Relaxed point defects in GaAlSb2 (P-4m2)

Each is one defect in a periodic cell, named by the atoms that it adds and removes. Nearby atoms may have rearranged, and its site needn't be the most stable one. Unless it was free, the lattice is the bulk crystal's, which may come from another functional.

One interstitial I atom (Al12Ga12ISb24, charge -1), relaxed in r2SCAN+rVV10:
49
Lattice="-4.3378 -8.6755 -6.1286 4.3378 -8.6755 6.1286 -8.6755 4.3378 6.1286" pbc="T T T"
Al -6.536 -6.499 -3.098
Al -2.168 -10.851 -2.995
Al -2.17 -6.488 -3.015
Sb -6.409 -8.703 -1.597
Sb -6.42 -4.337 -1.579
Sb -2.212 -13.026 -1.507
Sb -2.149 -4.317 -1.515
Sb -2.132 -8.653 -1.229
Ga -8.557 -8.735 -0.063
Ga -8.587 -4.362 -0.059
Ga -0.061 -12.93 -0.023
Ga -4.305 -4.33 0.01
Ga -4.354 -8.663 0.113
Ga 0.053 -8.652 0.152
Sb -0.098 -15.047 1.468
Sb -4.358 -10.873 1.549
Sb -8.546 -6.661 1.506
Sb -0.097 -2.33 1.492
Sb -4.345 -2.161 1.511
Sb -8.556 -2.035 1.49
Sb 0.015 -10.848 1.552
Sb -4.331 -6.466 1.566
Sb 0.051 -6.456 1.552
I -10.845 -4.346 1.694
Al -6.538 -10.85 3.044
Al -2.165 -10.843 3.048
Al -2.133 -6.47 3.044
Al -2.196 -2.231 3.046
Al 2.164 -10.868 3.068
Al -6.47 -6.517 3.114
Al -6.468 -2.121 3.076
Sb -6.528 -13.057 4.456
Sb -2.184 -8.651 4.535
Sb 2.079 -8.671 4.512
Sb -6.531 -8.697 4.617
Sb -2.208 -4.351 4.633
Sb -6.555 -4.313 4.606
Sb -6.456 0.02 4.616
Ga -0.039 -8.691 6.084
Ga 4.229 -8.697 6.053
Ga -4.318 -8.622 6.075
Ga -4.392 -4.354 6.126
Ga -0.035 -4.359 6.148
Ga -8.662 -0.068 6.077
Sb -4.385 -6.513 7.62
Sb -0.028 -6.549 7.624
Sb -4.338 -2.186 7.614
Al -2.205 -6.553 9.116
Al -6.474 -2.131 9.19

One interstitial I atom (Al12Ga12ISb24, charge +1), relaxed in r2SCAN+rVV10:
49
Lattice="-4.3378 -8.6755 -6.1286 4.3378 -8.6755 6.1286 -8.6755 4.3378 6.1286" pbc="T T T"
I -4.245 -8.14 -4.478
Al -2.218 -10.808 -3.052
Al -6.627 -6.289 -2.903
Al -2.167 -6.287 -2.891
Sb -2.28 -13.001 -1.571
Sb -6.514 -8.611 -1.536
Sb -2.201 -8.612 -1.512
Sb -2.119 -4.202 -1.351
Sb -6.656 -4.193 -1.323
Ga -4.365 -8.678 0.021
Ga -0.034 -8.695 -0.021
Ga -4.371 -4.319 0.046
Ga -8.833 -4.33 0.146
Sb -4.367 -10.855 1.528
Sb -0.081 -10.848 1.501
Sb -8.736 -6.55 1.544
Sb -4.343 -6.502 1.517
Sb -0.025 -2.58 1.543
Sb -0.013 -6.665 1.592
Sb -4.38 -2.182 1.566
Sb -8.802 -2.133 1.578
Sb -0.047 -14.054 1.987
Al -6.564 -10.895 3.027
Al -6.523 -6.515 3.018
Al -2.229 -10.819 3.111
Al -2.207 -6.482 3.095
Al -6.576 -2.221 3.052
Al -2.203 -2.154 3.079
Sb -6.465 -13.126 4.485
Sb -6.469 -8.701 4.518
Sb 2.073 -8.74 4.501
Sb -2.183 -8.649 4.626
Sb -6.552 -4.384 4.59
Sb -2.208 -4.314 4.622
Sb -6.492 -0.06 4.562
Ga -8.719 3.447 5.567
Ga -8.708 -8.524 5.842
Ga -4.36 -8.699 6.126
Ga -0.004 -8.742 6.138
Ga -4.39 -4.374 6.115
Ga -8.594 -0.307 6.113
Ga -4.347 -0.014 6.109
Ga -0.051 -4.35 6.158
Sb 0.063 -6.552 7.602
Sb -4.358 -6.539 7.624
Sb -4.366 -2.195 7.607
Al -6.553 -6.556 9.118
Al -2.125 -6.608 9.09
Al -6.479 -2.173 9.189

One interstitial I atom (Al12Ga12ISb24, atomic moments summing to 0.5 μB), loosely relaxed in r2SCAN+rVV10:
49
Lattice="-4.3378 -8.6755 -6.1286 4.3378 -8.6755 6.1286 -8.6755 4.3378 6.1286" pbc="T T T"
I -4.3 -8.256 -4.622
Al -2.202 -10.836 -3.028
Al -6.626 -6.328 -2.924
Al -2.172 -6.321 -2.912
Sb -2.255 -13.02 -1.555
Sb -6.515 -8.622 -1.539
Sb -2.194 -8.615 -1.536
Sb -6.627 -4.212 -1.354
Sb -2.117 -4.217 -1.373
Ga -4.349 -8.656 0
Ga -0.045 -8.697 -0.004
Ga -4.356 -4.305 0.043
Ga -8.809 -4.288 0.106
Sb -0.075 -10.861 1.476
Sb -4.352 -10.825 1.508
Sb -8.739 -6.511 1.53
Sb -4.356 -6.489 1.521
Sb -0.024 -6.664 1.602
Sb -4.385 -2.151 1.552
Sb -8.786 -2.111 1.577
Sb -0.048 -2.642 1.668
Sb -0.046 -14.177 1.983
Al 2.09 -10.852 3.025
Al -6.53 -10.835 3.021
Al -6.539 -6.467 3.033
Al -2.213 -10.825 3.091
Al -2.217 -6.491 3.102
Al -6.567 -2.162 3.064
Al -2.239 -2.177 3.113
Sb -6.464 -13.014 4.499
Sb -6.468 -8.654 4.532
Sb 2.112 -8.713 4.547
Sb -2.19 -8.659 4.627
Sb -6.556 -4.328 4.604
Sb -2.234 -4.332 4.647
Sb -6.499 0.007 4.578
Ga -8.681 3.009 5.326
Ga -8.701 -8.56 5.886
Ga -4.357 -8.658 6.146
Ga 0.01 -8.704 6.115
Ga -8.611 -0.292 6.133
Ga -4.346 0.002 6.119
Ga -4.4 -4.363 6.152
Ga -0.047 -4.333 6.15
Sb 0.04 -6.533 7.606
Sb -4.366 -2.167 7.632
Sb -4.367 -6.511 7.678
Al -2.121 -6.507 9.137
Al -6.498 -2.191 9.203
